Relaxed crystal structures

RhPb4 (I422), relaxed in r2SCAN:
{"group": "I422", "cell": {"a": 6.69, "c": 5.917}, "sites": [["Rh", "2a", 0, 0, 0], ["Pb", "8j", 0.1729, 0.6729, 0.25]]}

RhPb (P63/mmc), relaxed in r2SCAN:
{"group": "P6_3/mmc", "cell": {"a": 4.051, "c": 5.805}, "sites": [["Rh", "2a", 0, 0, 0], ["Pb", "2c", "1/3", "2/3", 0.25]]}

RhPb7 (R-3), relaxed in r2SCAN:
{"group": "R-3", "cell": {"a": 9.445, "c": 9.033}, "sites": [["Rh", "3b", 0, 0, 0.5], ["Pb", "3a", 0, 0, 0], ["Pb", "18f", 0.9536, 0.751, 0.3158]]}

RhPb2 (Fm-3m), relaxed in r2SCAN:
{"group": "Fm-3m", "cell": {"a": 6.614}, "sites": [["Rh", "4a", 0, 0, 0], ["Pb", "8c", 0.25, 0.25, 0.25]]}

RhPb6 (P4/mmm), relaxed in r2SCAN:
{"group": "P4/mmm", "cell": {"a": 4.787, "c": 8.573}, "sites": [["Rh", "1a", 0, 0, 0], ["Pb", "4i", 0, 0.5, 0.1897], ["Pb", "1b", 0, 0, 0.5], ["Pb", "1d", 0.5, 0.5, 0.5]]}

Rh3S4 (C2/m), relaxed in r2SCAN:
{"group": "I2/m", "cell": {"a": 6.054, "b": 3.466, "c": 10.858, "beta": 92.14}, "sites": [["Rh", "2a", 0, 0, 0], ["Rh", "4i", 0.9824, 0, 0.2699], ["S", "4i", 0.3443, 0, 0.3686], ["S", "4i", 0.3212, 0, 0.8736]]}

RhPb2 (I4/mmm), relaxed in PBE:
{"group": "I4/mmm", "cell": {"a": 3.361, "c": 12.953}, "sites": [["Rh", "2a", 0, 0, 0], ["Pb", "4e", 0, 0, 0.3675]]}
